Relaxed structures from a DFT study of Cl on O's site in amorphous InGaZnO4 of low density (5.24 g/cm³)

They can include metastable forms and reference structures, such as a clean host or a free molecule. Learned potentials proposed many of the starting structures, and made any amorphous part.

A periodic cell (ClGa24In24O95Zn24, charge +1), relaxed in r2SCAN:
168
Lattice="13.3354 0 0 0 13.3354 0 0 0 13.3354" pbc="T T T"
O 13.19 5.07 0.119
O 6.16 8.931 0.097
Ga 11.04 1.253 0.166
Ga 8.81 3.595 0.323
In 12.848 9.667 0.252
Ga 5.469 4.851 0.405
O 6.702 0.494 0.521
O 9.291 1.863 0.48
O 4.571 3.25 0.465
In 1.092 6.632 0.521
Zn 7.31 7.358 0.47
O 4.434 11.294 0.528
O 3.129 6.845 0.606
Zn 0.161 3.361 0.837
Zn 5.009 13.032 0.849
O 10.876 9.899 0.859
O 7.137 3.954 0.993
Zn 6.074 2.227 1.151
Ga 1.989 0.848 1.293
O 1.768 2.648 1.496
O 8.785 12.296 1.509
O 0.119 8.16 1.576
O 11.482 0.21 1.666
In 5.613 10.032 1.741
O 3.676 0.529 1.948
Cl 9.858 5.075 1.914
In 10.723 11.595 1.99
O 12.144 2.856 2.216
In 3.405 3.655 2.206
O 4.969 5.243 2.229
O 7.508 6.789 2.301
O 4.031 8.872 2.431
O 12.905 10.732 2.418
O 0.759 0.287 2.615
In 7.515 0.034 2.694
O 2.123 5.336 2.704
In 3.675 6.841 2.721
Zn 6.899 5.055 2.824
Ga 12.485 1.186 2.869
O 5.892 11.938 2.931
O 6.237 1.622 3.036
O 2.452 11.391 2.99
Ga 11.415 4.193 3.241
Ga 13.205 8.995 3.194
O 6.903 9.369 3.297
Ga 0.729 11.886 3.263
O 12.591 5.594 3.409
Ga 2.983 9.731 3.654
In 4.026 12.637 3.756
Ga 7.585 7.753 3.86
Ga 0.898 4.957 4.003
O 10.422 11.345 4.027
O 1.46 8.868 4.121
O 3.999 3.075 4.166
O 6.869 4.056 4.44
Ga 5.771 2.604 4.518
O 0.79 3.178 4.481
O 12.019 8.515 4.46
O 12.017 1.051 4.616
O 8.177 0.192 4.753
O 3.559 7.236 4.81
O 4.168 10.562 4.797
In 6.497 10.731 4.777
O 10.97 3.706 4.888
O 9.077 8.179 4.856
Zn 10.46 9.579 4.875
Zn 12.255 6.67 5.014
O 2.921 0.325 5.135
O 6.61 6.734 5.142
O 0.262 11.87 5.058
In 2.469 2.293 5.317
Ga 9.494 12.322 5.273
Zn 12.492 2.706 5.57
O 0.808 5.879 5.62
Zn 1.842 7.629 5.663
O 8.294 11.067 5.844
Ga 12.414 13.077 5.808
Ga 7.222 5.095 5.916
O 5.619 12.35 5.865
O 9.001 5.432 6.009
Ga 6.925 0.243 6.23
O 5.973 1.853 6.207
In 5.009 7.667 6.232
Zn 1.724 12.601 6.18
Ga 9.43 7.155 6.362
O 6.217 9.465 6.508
O 10.788 12.685 6.55
Zn 10.563 4.441 6.637
O 11.233 6.761 6.668
In 4.412 10.742 6.908
O 0.315 0.438 7.006
O 10.417 9.59 6.985
Zn 0.786 4.572 7.131
O 1.877 2.862 7.18
O 0.892 8.294 7.207
O 12.38 3.583 7.317
O 3.66 8.83 7.433
In 8.185 9.75 7.427
O 6.971 4.295 7.56
In 12.138 8.429 7.63
O 2.534 11.627 7.576
O 7.761 0.033 7.85
O 5.216 6.381 7.849
O 8.382 7.728 7.776
Zn 11.107 11.265 7.809
Zn 1.363 10.121 8.004
Ga 1.012 1.595 8.256
In 5.794 2.468 8.312
O 9.908 3.587 8.298
O 12.769 10.383 8.359
O 1.617 5.285 8.714
Ga 8.29 4.162 8.91
Zn 3.847 5.436 8.982
In 6.866 6.862 8.95
O 4.823 11.049 8.96
O 5.196 0.55 9.093
Ga 11.639 3.077 9.056
In 1.474 7.348 9.094
In 8.909 1.182 9.151
O 4.379 3.631 9.226
O 7.969 10.672 9.285
In 3.439 12.683 9.265
O 2.342 1.036 9.398
O 12.727 7.529 9.44
In 4.151 8.88 9.543
In 6.501 12.304 9.522
O 10.835 1.45 9.605
O 13.312 2.228 9.615
O 7.502 2.614 9.565
O 1.966 9.387 9.714
O 10.776 11.783 9.666
O 8.171 5.66 9.947
O 3.335 6.973 10
Zn 0.72 4.271 10.111
O 6.157 8.421 10.073
Zn 3.075 2.696 10.165
O 12.126 4.475 10.21
Zn 12.477 10.747 10.273
Ga 9.185 11.499 10.419
Zn 11.632 0.078 10.663
O 8.222 13.13 10.674
O 13.301 12.443 10.787
Ga 12.298 7.725 11.185
O 3.058 12.068 11.258
O 1.813 3.355 11.392
O 6.021 11.36 11.433
Zn 9.155 6.29 11.495
Zn 0.572 1.898 11.629
Zn 1.873 9.219 11.645
In 7.085 9.512 11.578
O 11.752 9.483 11.593
O 3.849 9.225 11.749
O 11.039 6.674 11.915
Ga 1.34 12.271 11.981
O 0.581 7.816 12.147
O 8.783 10.8 12.062
Ga 4.339 10.992 12.075
O 9.499 4.438 12.243
In 11.594 4.632 12.181
O 8.512 7.972 12.313
O 10.559 13.248 12.332
O 12.262 2.455 12.748
Zn 9.949 9.277 12.656
O 5.892 6.292 12.807
Zn 4.48 7.686 12.803
O 1.13 10.637 12.791
O 1.333 0.508 12.934
In 8.487 13.075 12.874

A periodic cell (ClGa24In24O95Zn24, charge +1), relaxed in HSE06:
168
Lattice="13.3354 0 0 0 13.3354 0 0 0 13.3354" pbc="T T T"
O 13.184 5.075 0.126
O 6.164 8.934 0.129
Ga 11.032 1.268 0.169
Ga 8.803 3.62 0.34
In 12.814 9.797 0.284
Ga 5.457 4.864 0.436
In 1.079 6.657 0.426
O 6.674 0.523 0.502
O 9.282 1.887 0.456
O 4.557 3.272 0.501
Zn 7.31 7.353 0.489
O 4.468 11.284 0.52
O 3.093 6.865 0.645
O 10.844 9.973 0.845
Zn 4.993 13.039 0.818
Zn 0.153 3.373 0.861
O 7.131 3.974 0.997
Zn 6.076 2.25 1.156
Ga 1.981 0.858 1.288
O 1.769 2.652 1.509
O 0.088 8.185 1.457
O 8.732 12.346 1.495
O 11.45 0.215 1.669
In 5.613 10.034 1.761
O 3.659 0.503 1.934
Cl 9.838 5.062 1.953
In 10.642 11.634 1.984
O 12.136 2.842 2.228
In 3.397 3.664 2.232
O 4.955 5.267 2.247
O 7.526 6.801 2.326
O 12.919 10.718 2.396
O 4.058 8.862 2.462
O 0.738 0.265 2.58
In 7.474 0.043 2.711
In 3.643 6.844 2.749
O 2.147 5.313 2.773
Ga 12.475 1.169 2.865
Zn 6.875 5.083 2.857
O 6.244 1.648 3.04
O 2.441 11.363 2.982
O 5.872 11.947 2.953
Ga 13.222 8.962 3.119
Ga 0.725 11.875 3.248
Ga 11.394 4.163 3.259
O 6.908 9.39 3.311
O 12.573 5.551 3.432
Ga 2.989 9.718 3.665
In 3.988 12.624 3.726
Ga 7.595 7.773 3.874
Ga 0.885 4.939 4.023
O 1.475 8.791 4.038
O 10.407 11.348 4.004
O 3.994 3.06 4.175
O 12.023 8.501 4.369
Ga 5.769 2.607 4.533
O 0.786 3.165 4.501
O 6.851 4.07 4.467
O 12.03 1.029 4.611
O 8.175 0.192 4.749
O 3.579 7.255 4.835
O 4.143 10.587 4.81
In 6.487 10.744 4.785
O 10.924 3.647 4.887
O 9.088 8.177 4.868
Zn 10.489 9.57 4.852
Zn 12.254 6.685 5.001
O 0.278 11.866 5.041
O 2.917 0.33 5.108
O 6.629 6.739 5.149
In 2.469 2.291 5.325
Ga 9.501 12.328 5.262
Zn 12.48 2.691 5.57
O 0.796 5.875 5.622
Zn 1.839 7.615 5.657
O 8.292 11.088 5.827
Ga 12.431 13.062 5.8
Ga 7.211 5.1 5.945
O 5.644 12.326 5.915
O 8.988 5.444 6.101
Ga 6.934 0.241 6.237
O 5.951 1.829 6.205
In 5.036 7.671 6.242
Zn 1.743 12.596 6.173
Ga 9.452 7.168 6.38
O 6.237 9.465 6.49
O 10.805 12.67 6.528
Zn 10.492 4.34 6.64
O 11.253 6.82 6.651
In 4.432 10.739 6.918
O 0.324 0.419 7
O 10.446 9.618 6.958
Zn 0.75 4.571 7.144
O 1.849 2.853 7.169
O 0.911 8.303 7.207
O 12.337 3.565 7.321
O 3.717 8.832 7.447
In 8.209 9.781 7.395
O 6.975 4.214 7.542
In 12.158 8.455 7.622
O 2.554 11.625 7.572
O 5.329 6.375 7.831
O 8.425 7.783 7.792
Zn 11.115 11.277 7.822
O 7.757 0.103 7.865
Zn 1.379 10.119 8.012
Ga 1.009 1.58 8.251
In 5.804 2.44 8.315
O 9.862 3.518 8.327
O 12.782 10.393 8.364
O 1.575 5.297 8.717
Ga 8.255 4.16 8.917
Zn 3.924 5.439 8.953
In 6.92 6.941 8.966
O 4.823 11.056 8.966
O 5.198 0.542 9.115
Ga 11.628 3.044 9.066
In 1.471 7.343 9.114
In 8.891 1.224 9.18
O 4.375 3.614 9.18
O 7.975 10.74 9.214
In 3.447 12.676 9.264
O 2.352 1.022 9.37
O 12.719 7.556 9.414
In 4.161 8.884 9.549
In 6.498 12.305 9.526
O 10.822 1.423 9.616
O 13.307 2.204 9.604
O 7.474 2.629 9.615
O 1.99 9.376 9.709
O 10.774 11.746 9.69
O 8.182 5.677 9.923
O 3.369 6.971 9.924
Zn 3.082 2.684 10.144
Zn 0.71 4.267 10.106
O 6.174 8.457 10.091
O 12.109 4.432 10.226
Zn 12.483 10.735 10.278
Ga 9.161 11.505 10.41
Zn 11.604 0.047 10.679
O 8.216 13.138 10.691
O 13.288 12.433 10.82
Ga 12.338 7.711 11.172
O 3.067 12.059 11.255
O 1.818 3.345 11.367
O 6.025 11.344 11.426
Zn 9.173 6.293 11.489
Zn 0.576 1.902 11.629
Zn 1.874 9.206 11.639
In 7.082 9.506 11.628
O 11.822 9.46 11.64
O 3.854 9.216 11.755
O 11.066 6.673 11.888
O 0.699 7.661 11.955
O 8.784 10.756 12.023
Ga 1.353 12.269 11.976
Ga 4.347 10.98 12.069
In 11.601 4.639 12.185
O 9.517 4.465 12.279
O 8.515 7.956 12.334
O 10.532 13.26 12.353
Zn 9.962 9.266 12.642
O 12.267 2.453 12.764
O 5.871 6.299 12.835
Zn 4.467 7.693 12.849
O 1.131 10.627 12.775
O 1.352 0.502 12.926
In 8.467 13.155 12.872

A periodic cell (ClGa24In24O95Zn24, charge -1), relaxed in r2SCAN:
168
Lattice="13.3354 0 0 0 13.3354 0 0 0 13.3354" pbc="T T T"
O 13.224 5.004 0.073
O 11.15 10.917 0.118
O 6.235 8.939 0.169
In 12.886 9.888 0.216
Ga 10.828 1.381 0.34
In 1.09 6.598 0.352
O 6.709 0.541 0.473
O 4.497 11.351 0.498
O 4.792 3.322 0.551
Ga 5.705 4.928 0.625
O 3.088 6.964 0.616
Zn 7.499 7.406 0.574
Zn 5.01 13.133 0.865
O 9.238 2.076 0.974
Zn 0.101 3.359 0.956
Zn 6.433 2.361 1.137
Ga 9.168 3.943 1.193
Ga 1.954 0.838 1.319
O 0.045 8.173 1.314
O 1.799 2.649 1.434
O 7.279 4.132 1.397
O 8.664 12.222 1.49
O 11.368 0.219 1.729
In 5.667 10.112 1.751
Cl 9.967 8.844 1.878
O 3.63 0.49 1.977
In 10.627 11.564 1.964
In 3.439 3.684 2.143
O 12.098 2.891 2.287
O 4.906 5.362 2.325
O 7.695 6.75 2.364
O 4.126 8.89 2.449
O 12.915 10.634 2.395
O 0.68 0.274 2.6
O 2.01 5.306 2.612
In 7.572 0.152 2.655
In 3.503 6.887 2.734
Ga 12.4 1.202 2.877
O 5.894 12.01 2.938
Ga 10.915 4.279 2.979
Ga 13.227 8.85 3.034
O 2.393 11.385 3.002
O 6.274 1.696 3.05
Zn 6.734 5.281 3.191
O 12.349 5.543 3.242
Ga 0.654 11.868 3.246
O 6.985 9.441 3.27
Ga 2.978 9.735 3.588
Ga 0.664 4.882 3.798
Ga 7.742 7.852 3.815
O 1.563 8.597 3.824
In 4.003 12.635 3.773
O 10.481 11.383 4.026
O 3.926 3.027 4.105
O 0.672 3.126 4.366
O 12.141 8.468 4.421
Ga 5.701 2.61 4.546
O 11.931 1.074 4.635
O 8.232 0.263 4.722
O 6.625 4.16 4.73
In 6.542 10.789 4.729
O 10.788 3.896 4.795
O 3.56 7.098 4.846
Zn 10.598 9.57 4.791
O 4.139 10.541 4.779
Zn 12.103 6.554 4.885
O 6.669 6.792 4.979
O 9.106 8.257 4.996
O 0.21 11.872 5.037
O 2.85 0.314 5.123
In 2.362 2.294 5.226
Ga 9.558 12.389 5.246
Zn 12.305 2.854 5.377
O 0.67 5.791 5.458
Zn 1.788 7.472 5.551
O 5.611 12.336 5.844
Ga 12.41 13.125 5.816
O 8.276 11.245 5.855
In 5.108 7.71 6.082
Ga 6.943 0.239 6.161
O 5.855 1.749 6.173
Ga 6.954 5.168 6.248
Zn 1.709 12.535 6.172
O 8.777 5.449 6.403
Ga 9.458 7.116 6.42
O 6.326 9.481 6.428
Zn 10.256 4.189 6.625
O 11.253 6.789 6.596
O 10.794 12.726 6.583
O 10.55 9.707 6.892
In 4.478 10.709 6.877
Zn 0.578 4.548 7.047
O 0.31 0.288 7.077
O 1.713 2.855 7.069
O 0.976 8.25 7.117
O 12.175 3.51 7.244
In 8.334 9.79 7.284
O 3.84 8.765 7.389
O 5.758 6.233 7.519
In 12.207 8.438 7.52
O 2.571 11.544 7.532
O 6.978 3.95 7.688
Zn 11.236 11.32 7.83
O 7.635 0.209 7.859
O 8.622 7.856 7.905
Zn 1.433 10.024 7.983
Ga 0.976 1.571 8.2
In 5.874 2.24 8.353
O 9.756 3.333 8.361
O 12.864 10.364 8.365
O 1.354 5.2 8.668
Zn 4.253 5.328 8.781
O 4.826 10.989 8.944
Ga 11.582 2.929 9.021
O 4.367 3.507 9.04
In 7.128 6.944 8.984
In 1.516 7.211 9.049
Ga 8.201 4.033 9.092
O 7.985 10.671 9.144
O 5.163 0.451 9.196
In 8.92 1.184 9.202
In 3.41 12.632 9.227
O 2.365 1.023 9.268
O 12.745 7.507 9.306
O 10.895 1.235 9.514
In 4.227 8.844 9.507
In 6.502 12.232 9.498
O 13.303 2.208 9.566
O 3.549 6.835 9.566
O 2.073 9.233 9.66
O 10.825 11.659 9.728
O 7.465 2.502 9.835
Zn 2.997 2.733 10.043
Zn 0.563 4.197 10.09
O 8.223 5.591 10.054
O 6.215 8.369 10.086
O 11.944 4.302 10.244
Zn 12.517 10.651 10.291
Ga 9.172 11.415 10.336
O 8.206 13.026 10.607
Zn 11.562 13.329 10.83
O 13.258 12.372 10.892
Ga 12.396 7.581 11.083
O 3.082 12.023 11.216
O 1.77 3.314 11.329
O 6.05 11.275 11.416
Zn 1.93 9.084 11.607
O 11.939 9.312 11.59
In 7.116 9.436 11.636
Zn 0.529 1.911 11.738
Zn 9.189 6.23 11.703
O 3.927 9.153 11.733
O 11.124 6.579 11.833
O 0.834 7.459 11.753
O 8.767 10.77 12.009
Ga 1.383 12.23 11.977
Ga 4.357 10.952 12.065
In 11.54 4.538 12.249
O 10.3 0.254 12.318
O 8.61 8.008 12.332
Zn 10.067 9.39 12.744
O 1.305 10.549 12.741
O 12.215 2.412 12.834
O 9.536 4.615 12.824
In 8.383 12.911 12.817
O 1.367 0.459 12.94
O 6.018 6.347 12.944
Zn 4.59 7.713 12.967

A periodic cell (ClGa24In24O95Zn24, charge -1), relaxed in HSE06:
168
Lattice="13.3354 0 0 0 13.3354 0 0 0 13.3354" pbc="T T T"
O 13.225 5.024 0.077
O 11.145 10.913 0.14
O 6.217 8.937 0.179
In 12.879 9.902 0.215
Ga 10.834 1.395 0.322
In 1.069 6.628 0.339
O 6.711 0.539 0.469
O 4.526 11.341 0.488
O 4.796 3.313 0.58
Ga 5.7 4.917 0.633
O 3.055 6.964 0.645
Zn 7.478 7.401 0.578
Zn 5.003 13.136 0.824
O 9.251 2.101 0.929
Zn 0.106 3.378 0.962
Zn 6.459 2.361 1.145
Ga 9.183 3.955 1.181
Ga 1.951 0.851 1.302
O 0.031 8.189 1.307
O 1.81 2.658 1.436
O 7.288 4.141 1.387
O 8.661 12.254 1.498
O 11.363 0.231 1.713
In 5.649 10.095 1.763
O 3.622 0.47 1.946
Cl 9.933 8.855 1.863
In 10.615 11.589 1.958
In 3.445 3.681 2.163
O 12.121 2.89 2.301
O 4.904 5.36 2.329
O 7.681 6.757 2.375
O 12.925 10.642 2.383
O 4.117 8.881 2.465
O 0.678 0.266 2.569
In 7.534 0.116 2.682
O 2.042 5.284 2.673
In 3.507 6.875 2.747
Ga 12.401 1.194 2.863
Ga 10.921 4.265 2.987
Ga 13.226 8.869 3.025
O 2.392 11.364 2.98
O 5.875 11.998 2.96
O 6.302 1.698 3.059
Zn 6.741 5.27 3.187
Ga 0.663 11.868 3.229
O 12.355 5.518 3.274
O 6.952 9.438 3.289
Ga 2.979 9.727 3.606
In 3.968 12.621 3.726
Ga 0.673 4.876 3.827
Ga 7.726 7.852 3.826
O 1.548 8.616 3.832
O 10.484 11.383 4.006
O 3.941 3.003 4.111
O 0.689 3.13 4.408
O 12.129 8.475 4.391
O 11.951 1.052 4.619
Ga 5.718 2.601 4.557
O 8.222 0.228 4.734
O 6.621 4.16 4.737
In 6.532 10.786 4.747
O 10.76 3.848 4.789
O 3.567 7.145 4.846
Zn 10.582 9.563 4.786
O 4.114 10.573 4.791
Zn 12.119 6.579 4.887
O 6.664 6.789 4.996
O 9.107 8.234 4.984
O 0.24 11.878 5.02
O 2.871 0.317 5.096
In 2.378 2.289 5.234
Ga 9.565 12.369 5.24
Zn 12.293 2.834 5.368
O 0.676 5.801 5.47
Zn 1.78 7.484 5.547
O 8.306 11.188 5.816
Ga 12.432 13.113 5.802
O 5.649 12.3 5.909
In 5.115 7.704 6.097
Ga 6.952 0.229 6.188
O 5.873 1.739 6.183
Ga 6.963 5.172 6.248
Zn 1.737 12.541 6.162
O 8.78 5.458 6.421
Ga 9.462 7.123 6.426
O 6.324 9.472 6.425
Zn 10.241 4.168 6.614
O 11.256 6.817 6.596
O 10.818 12.701 6.556
O 10.547 9.694 6.901
In 4.479 10.702 6.887
O 0.334 0.303 7.047
Zn 0.585 4.532 7.046
O 1.749 2.847 7.075
O 0.97 8.268 7.119
O 12.179 3.497 7.239
In 8.325 9.793 7.287
O 3.865 8.764 7.4
O 5.771 6.237 7.533
In 12.206 8.446 7.534
O 2.579 11.55 7.537
O 6.974 3.948 7.681
Zn 11.217 11.312 7.836
O 7.671 0.191 7.869
O 8.61 7.867 7.897
Zn 1.421 10.042 8
Ga 0.991 1.566 8.194
In 5.872 2.249 8.359
O 9.757 3.34 8.361
O 12.851 10.367 8.376
O 1.342 5.22 8.66
Zn 4.268 5.33 8.789
O 4.824 10.991 8.945
Ga 11.583 2.926 9.014
In 7.133 6.962 8.986
In 1.52 7.222 9.02
O 4.385 3.509 9.063
Ga 8.201 4.038 9.075
O 7.986 10.691 9.128
O 5.179 0.446 9.18
In 8.907 1.184 9.222
In 3.427 12.63 9.228
O 2.376 1.009 9.261
O 12.761 7.528 9.308
O 10.875 1.245 9.512
O 13.305 2.197 9.546
In 4.228 8.836 9.51
In 6.5 12.225 9.5
O 3.539 6.839 9.556
O 2.084 9.227 9.652
O 10.798 11.659 9.732
O 7.465 2.51 9.822
O 8.211 5.595 10.034
Zn 3.017 2.707 10.054
Zn 0.569 4.196 10.073
O 6.217 8.374 10.087
O 11.953 4.274 10.256
Zn 12.492 10.666 10.3
Ga 9.149 11.418 10.346
O 8.19 13.028 10.623
Zn 11.543 13.329 10.817
O 13.247 12.381 10.897
Ga 12.397 7.603 11.078
O 3.082 12.019 11.212
O 1.775 3.317 11.311
O 6.04 11.253 11.399
Zn 1.925 9.097 11.595
O 11.928 9.32 11.601
Zn 0.533 1.923 11.731
Zn 9.196 6.237 11.682
O 3.92 9.148 11.734
In 7.099 9.427 11.656
O 11.131 6.577 11.791
O 0.822 7.482 11.764
O 8.746 10.769 12.012
Ga 1.38 12.238 11.966
Ga 4.355 10.941 12.059
In 11.551 4.554 12.245
O 10.295 0.254 12.319
O 8.588 8.003 12.33
O 1.282 10.56 12.724
O 12.224 2.425 12.836
O 9.562 4.642 12.825
Zn 10.044 9.396 12.763
In 8.388 12.933 12.828
O 1.382 0.467 12.923
O 5.987 6.338 12.956
Zn 4.561 7.7 12.978
